Relaxed structures from a DFT study of interstitial N in SiC (P63mc); 4H polytype, neutral

They can include metastable forms, forms that only their symmetry keeps from distorting, and reference structures, such as a clean host or a free molecule. Many lattices were held, and may come from another functional.

A supercell with the defect (36 C, 1 N and 36 Si atoms, net moment 1 μB), relaxed in r2SCAN:
73
Lattice="9.228 0 0 4.614 7.9917 0 0 0 10.0714" pbc="T T T"
Si 4.614 2.653 0.028
Si 9.228 5.33 0.007
C 4.613 7.867 1.745
C 1.524 2.64 1.867
C 4.614 2.636 1.911
C 7.703 2.64 1.866
C 3.071 5.292 1.875
C 6.157 5.293 1.875
C 9.228 5.323 1.895
C 7.684 7.984 1.884
C 10.771 7.984 1.884
Si 9.227 1.636 2.295
Si 3.053 1.765 2.53
Si 6.174 1.765 2.53
Si 4.614 4.418 2.515
Si 7.698 4.416 2.516
Si 10.757 4.416 2.515
Si 6.154 7.065 2.485
Si 9.228 7.103 2.516
Si 12.301 7.066 2.485
N 9.227 1.18 3.901
C 3.049 1.791 4.431
C 6.179 1.791 4.43
C 4.614 4.428 4.412
C 7.67 4.502 4.406
C 10.786 4.503 4.406
C 6.178 7.042 4.387
C 12.277 7.041 4.388
C 9.228 7.135 4.406
C 9.229 2.243 4.778
Si 4.613 7.818 4.944
Si 3.058 0.003 5.028
Si 6.169 0.003 5.028
Si 4.614 2.659 5.043
Si 3.077 5.322 5.032
Si 6.15 5.322 5.032
Si 9.228 5.36 5.029
Si 1.644 2.814 5.158
Si 7.585 2.815 5.158
C 9.228 0.039 6.84
C 3.074 0.007 6.913
C 6.153 0.007 6.913
C 4.614 2.673 6.933
C 6.148 5.336 6.918
C 9.228 5.344 6.919
C 12.307 5.336 6.918
C 1.581 2.72 7.01
C 7.646 2.719 7.01
Si 1.545 0.911 7.526
Si 7.682 0.911 7.526
Si 4.614 6.228 7.515
Si 4.614 0.894 7.551
Si 3.106 3.577 7.601
Si 6.121 3.576 7.601
Si 9.228 3.58 7.58
Si 7.685 6.225 7.55
Si 10.77 6.225 7.55
C 1.534 0.881 9.417
C 4.613 0.884 9.446
C 7.693 0.881 9.417
C 4.613 6.187 9.388
C 7.687 6.212 9.446
C 10.768 6.212 9.446
C 3.093 3.55 9.472
C 6.134 3.55 9.472
C 9.228 3.559 9.459
Si 4.613 7.942 9.986
Si 1.543 2.662 10.052
Si 7.684 2.662 10.052
Si 3.08 5.32 10.066
Si 6.147 5.32 10.066
Si 7.685 7.99 10.063
Si 10.77 7.99 10.063

A supercell with the defect (128 C, 1 N and 128 Si atoms, net moment 1 μB), relaxed in r2SCAN:
257
Lattice="12.304 0 0 6.152 10.6556 0 0 0 20.1428" pbc="T T T"
Si 4.61 2.648 0.003
Si 7.692 2.647 0.003
Si 12.303 5.315 0.003
Si 10.764 7.98 -0.001
Si 13.842 7.98 -0.001
Si 12.303 10.644 0
C 6.153 10.528 1.752
C 4.604 2.647 1.895
C 7.7 2.647 1.895
C 10.783 2.642 1.874
C 13.826 2.644 1.875
C 3.07 5.304 1.884
C 6.152 5.303 1.883
C 9.234 5.304 1.884
C 12.304 5.32 1.897
C 4.61 7.95 1.867
C 7.694 7.95 1.867
C 10.764 7.984 1.887
C 13.843 7.984 1.887
C 9.222 10.645 1.887
C 12.304 10.647 1.888
C 15.386 10.645 1.887
Si 12.306 1.632 2.315
Si 3.051 1.768 2.528
Si 6.153 1.769 2.52
Si 9.255 1.767 2.528
Si 4.611 4.426 2.518
Si 7.695 4.425 2.518
Si 10.775 4.424 2.527
Si 13.836 4.425 2.527
Si 6.153 7.078 2.509
Si 9.232 7.082 2.512
Si 12.305 7.103 2.52
Si 15.378 7.082 2.512
Si 7.694 9.722 2.484
Si 16.916 9.722 2.483
Si 10.764 9.764 2.518
Si 13.846 9.763 2.518
N 12.311 1.173 3.929
C 3.048 1.797 4.43
C 6.154 1.783 4.417
C 9.26 1.797 4.431
C 4.615 4.442 4.416
C 7.693 4.442 4.416
C 10.732 4.536 4.422
C 13.88 4.54 4.421
C 6.154 7.084 4.408
C 9.232 7.11 4.406
C 12.306 7.137 4.413
C 15.38 7.111 4.407
C 7.725 9.679 4.389
C 16.887 9.681 4.387
C 10.761 9.786 4.411
C 13.85 9.787 4.411
C 12.305 2.281 4.753
Si 6.153 10.457 4.949
Si 3.055 0.002 5.031
Si 6.153 0.007 5.036
Si 9.251 0.002 5.031
Si 4.614 2.669 5.044
Si 7.692 2.668 5.044
Si 6.153 5.318 5.039
Si 3.1 5.37 5.044
Si 9.207 5.369 5.044
Si 12.305 5.372 5.042
Si 4.603 7.953 5.033
Si 7.703 7.952 5.033
Si 10.761 8.01 5.033
Si 13.849 8.01 5.033
Si 1.648 2.838 5.155
Si 10.658 2.834 5.159
C 12.304 0.043 6.845
C 3.071 0.013 6.918
C 6.152 0.012 6.924
C 9.233 0.013 6.918
C 4.616 2.678 6.934
C 7.688 2.678 6.934
C 6.152 5.337 6.93
C 3.089 5.352 6.937
C 9.215 5.352 6.937
C 12.304 5.352 6.931
C 7.687 8.002 6.921
C 10.763 8.007 6.922
C 13.845 8.008 6.922
C 16.922 8.002 6.921
C 1.58 2.726 7.013
C 10.722 2.727 7.015
Si 1.541 0.918 7.537
Si 10.761 0.917 7.537
Si 6.151 8.904 7.534
Si 4.612 0.899 7.555
Si 7.69 0.899 7.555
Si 3.107 3.588 7.607
Si 6.151 3.561 7.564
Si 9.194 3.588 7.608
Si 12.303 3.587 7.589
Si 4.621 6.233 7.566
Si 7.681 6.233 7.566
Si 10.759 6.234 7.56
Si 13.847 6.234 7.56
Si 9.223 8.893 7.551
Si 12.303 8.892 7.553
Si 15.383 8.893 7.551
C 1.532 0.901 9.437
C 4.611 0.898 9.449
C 7.689 0.898 9.449
C 10.767 0.9 9.438
C 6.15 8.902 9.432
C 9.225 8.89 9.445
C 12.302 8.888 9.447
C 15.379 8.89 9.445
C 3.091 3.572 9.484
C 6.15 3.561 9.457
C 9.209 3.573 9.485
C 12.302 3.571 9.471
C 4.616 6.23 9.456
C 7.683 6.23 9.456
C 10.761 6.226 9.454
C 13.843 6.226 9.454
Si 3.072 0.011 10.067
Si 6.151 0.009 10.071
Si 9.23 0.011 10.067
Si 12.303 0.017 10.067
Si 4.619 2.673 10.087
Si 7.682 2.673 10.087
Si 10.761 2.678 10.076
Si 13.845 2.678 10.076
Si 6.151 5.338 10.079
Si 9.221 5.346 10.088
Si 12.303 5.344 10.082
Si 15.384 5.346 10.087
Si 7.686 8.007 10.067
Si 10.764 8.003 10.071
Si 13.842 8.003 10.071
Si 16.919 8.007 10.067
C 3.075 0.007 11.955
C 6.152 0.006 11.958
C 9.229 0.007 11.955
C 12.304 0.008 11.954
C 4.617 2.667 11.969
C 7.686 2.667 11.97
C 10.764 2.669 11.962
C 13.843 2.669 11.962
C 6.152 5.332 11.964
C 9.226 5.338 11.968
C 12.304 5.337 11.965
C 15.381 5.338 11.968
C 7.688 8 11.955
C 10.765 7.999 11.958
C 13.842 7.999 11.958
C 16.919 8 11.955
Si 3.077 1.781 12.592
Si 6.153 1.778 12.598
Si 9.228 1.781 12.592
Si 12.305 1.782 12.588
Si 4.615 4.445 12.595
Si 7.69 4.445 12.595
Si 10.766 4.447 12.592
Si 13.843 4.447 12.592
Si 6.153 7.11 12.588
Si 9.229 7.113 12.59
Si 12.305 7.112 12.591
Si 15.381 7.113 12.59
Si 7.69 9.775 12.585
Si 10.766 9.774 12.587
Si 13.843 9.774 12.588
Si 16.919 9.775 12.585
C 3.078 1.776 14.483
C 6.154 1.775 14.488
C 9.23 1.776 14.483
C 12.306 1.776 14.48
C 4.615 4.44 14.486
C 7.692 4.44 14.486
C 10.769 4.441 14.483
C 13.843 4.441 14.482
C 6.154 7.103 14.479
C 9.232 7.105 14.48
C 12.306 7.106 14.483
C 15.38 7.105 14.48
C 7.693 9.768 14.477
C 10.769 9.768 14.481
C 13.843 9.768 14.481
C 16.919 9.768 14.477
Si 1.539 2.663 15.103
Si 4.615 2.661 15.108
Si 7.691 2.661 15.108
Si 10.767 2.663 15.103
Si 3.075 5.327 15.105
Si 6.153 5.326 15.106
Si 9.23 5.327 15.105
Si 12.305 5.328 15.106
Si 4.612 7.989 15.098
Si 7.694 7.989 15.098
Si 10.767 7.991 15.106
Si 13.843 7.991 15.106
Si 6.153 10.653 15.099
Si 9.23 10.653 15.102
Si 12.305 10.653 15.108
Si 15.38 10.653 15.102
C 1.538 2.657 16.988
C 4.614 2.655 16.994
C 7.69 2.655 16.994
C 10.767 2.657 16.988
C 3.073 5.319 16.991
C 6.152 5.317 16.991
C 9.231 5.319 16.991
C 12.304 5.322 16.992
C 4.608 7.977 16.979
C 7.696 7.977 16.98
C 10.767 7.984 16.993
C 13.841 7.984 16.993
C 6.152 10.642 16.984
C 9.23 10.646 16.988
C 12.304 10.647 16.995
C 15.378 10.646 16.987
Si 1.54 0.878 17.61
Si 4.613 0.878 17.624
Si 7.69 0.878 17.624
Si 10.763 0.877 17.61
Si 3.075 3.542 17.62
Si 6.151 3.54 17.626
Si 9.227 3.542 17.62
Si 12.303 3.544 17.618
Si 4.612 6.201 17.618
Si 7.691 6.201 17.618
Si 10.766 6.207 17.625
Si 13.841 6.207 17.625
Si 6.151 8.852 17.594
Si 9.227 8.87 17.62
Si 12.303 8.871 17.626
Si 15.38 8.87 17.62
C 1.535 0.869 19.498
C 4.611 0.873 19.518
C 7.689 0.873 19.518
C 10.765 0.869 19.498
C 3.074 3.535 19.512
C 6.15 3.531 19.52
C 9.226 3.535 19.512
C 12.302 3.541 19.51
C 4.61 6.189 19.509
C 7.691 6.189 19.509
C 10.765 6.202 19.52
C 13.84 6.202 19.52
C 6.15 8.824 19.466
C 9.224 8.864 19.514
C 12.302 8.867 19.519
C 15.38 8.864 19.514
Si 1.538 2.651 20.125
Si 10.764 2.651 20.125
Si 3.073 5.309 20.14
Si 6.151 5.307 20.138
Si 9.229 5.309 20.14
Si 4.613 7.962 20.124
Si 7.689 7.962 20.124
Si 6.151 10.589 20.06
Si 9.223 10.643 20.137
Si 15.383 10.643 20.137

A supercell with the defect (36 C, 1 N and 36 Si atoms, net moment 1 μB), relaxed in HSE06 with r2SCAN's correction to the forces for the k-mesh:
73
Lattice="9.2062 0 0 4.6031 7.9728 0 0 0 10.0483" pbc="T T T"
Si 4.6 2.646 0.031
Si 9.203 5.317 0.009
C 4.603 7.848 1.742
C 1.522 2.635 1.863
C 4.603 2.631 1.909
C 7.684 2.635 1.862
C 3.064 5.281 1.873
C 6.143 5.281 1.873
C 9.206 5.312 1.892
C 7.666 7.966 1.882
C 10.745 7.966 1.882
Si 9.209 1.637 2.287
Si 3.049 1.764 2.526
Si 6.163 1.764 2.526
Si 4.606 4.412 2.511
Si 7.683 4.409 2.511
Si 10.734 4.409 2.511
Si 6.142 7.053 2.482
Si 9.208 7.09 2.512
Si 12.275 7.054 2.482
N 9.205 1.179 3.891
C 3.049 1.794 4.422
C 6.171 1.794 4.422
C 4.609 4.425 4.404
C 7.659 4.497 4.398
C 10.766 4.498 4.397
C 6.17 7.033 4.379
C 12.253 7.032 4.38
C 9.212 7.125 4.397
C 9.213 2.236 4.769
Si 4.605 7.806 4.935
Si 3.055 0.007 5.018
Si 6.157 0.007 5.018
Si 4.607 2.657 5.032
Si 3.074 5.313 5.022
Si 6.138 5.314 5.022
Si 9.209 5.351 5.018
Si 1.644 2.812 5.149
Si 7.568 2.811 5.15
C 9.207 0.041 6.827
C 3.068 0.009 6.899
C 6.139 0.009 6.899
C 4.604 2.668 6.918
C 6.135 5.325 6.903
C 9.207 5.333 6.905
C 12.279 5.325 6.903
C 1.579 2.715 6.997
C 7.629 2.715 6.998
Si 1.54 0.908 7.51
Si 4.601 0.891 7.536
Si 7.662 0.908 7.511
Si 4.601 6.214 7.498
Si 7.666 6.21 7.535
Si 10.742 6.21 7.535
Si 3.099 3.568 7.586
Si 6.104 3.568 7.586
Si 9.204 3.571 7.564
C 1.524 0.875 9.397
C 4.597 0.878 9.426
C 7.669 0.875 9.397
C 9.2 3.548 9.439
C 4.597 6.168 9.367
C 7.663 6.194 9.426
C 10.736 6.194 9.426
C 3.08 3.538 9.453
C 6.113 3.538 9.453
Si 1.537 2.655 10.029
Si 7.662 2.656 10.029
Si 3.07 5.308 10.045
Si 6.129 5.308 10.045
Si 4.599 7.923 9.963
Si 7.663 7.97 10.042
Si 10.742 7.97 10.042

A supercell with the defect (36 C, 1 N and 36 Si atoms, net moment 1 μB), relaxed in PBEsol with r2SCAN's correction to the forces for the k-mesh:
73
Lattice="9.2371 0 0 4.6185 7.9995 0 0 0 10.0796" pbc="T T T"
Si 4.615 2.655 0.033
Si 9.233 5.336 0.009
C 4.619 7.872 1.745
C 1.53 2.648 1.865
C 4.619 2.639 1.917
C 7.71 2.647 1.865
C 3.074 5.301 1.88
C 6.164 5.3 1.881
C 9.237 5.331 1.898
C 7.692 7.994 1.888
C 10.782 7.994 1.888
Si 9.242 1.646 2.277
Si 3.058 1.771 2.534
Si 6.185 1.77 2.534
Si 4.621 4.427 2.519
Si 7.71 4.423 2.518
Si 10.77 4.425 2.518
Si 6.162 7.08 2.491
Si 9.239 7.115 2.52
Si 12.317 7.08 2.491
N 9.24 1.182 3.89
C 3.059 1.8 4.435
C 6.192 1.798 4.435
C 4.625 4.44 4.418
C 7.688 4.509 4.41
C 10.801 4.513 4.409
C 6.193 7.058 4.394
C 9.243 7.149 4.411
C 12.294 7.058 4.395
C 9.245 2.224 4.792
Si 3.065 0.008 5.035
Si 6.177 0.007 5.035
Si 4.622 2.666 5.048
Si 3.084 5.33 5.039
Si 6.158 5.329 5.039
Si 9.241 5.369 5.034
Si 4.62 7.834 4.958
Si 1.651 2.818 5.165
Si 7.594 2.814 5.169
C 3.078 0.009 6.921
C 6.159 0.009 6.921
C 9.237 0.04 6.853
C 4.619 2.677 6.939
C 6.156 5.342 6.925
C 12.319 5.342 6.925
C 9.237 5.351 6.926
C 1.582 2.725 7.021
C 7.654 2.724 7.024
Si 1.544 0.911 7.534
Si 7.687 0.911 7.535
Si 4.616 6.233 7.521
Si 4.616 0.894 7.56
Si 3.11 3.581 7.61
Si 6.122 3.581 7.611
Si 9.235 3.584 7.587
Si 7.691 6.231 7.559
Si 10.778 6.231 7.559
C 1.529 0.879 9.426
C 7.694 0.879 9.427
C 4.611 6.187 9.395
C 4.611 0.882 9.456
C 3.091 3.551 9.483
C 6.132 3.551 9.484
C 9.23 3.561 9.468
C 7.688 6.215 9.455
C 10.772 6.215 9.456
Si 4.614 7.949 9.99
Si 1.543 2.666 10.057
Si 7.687 2.666 10.058
Si 3.08 5.327 10.078
Si 6.149 5.327 10.078
Si 7.688 7.998 10.074
Si 10.777 7.998 10.074
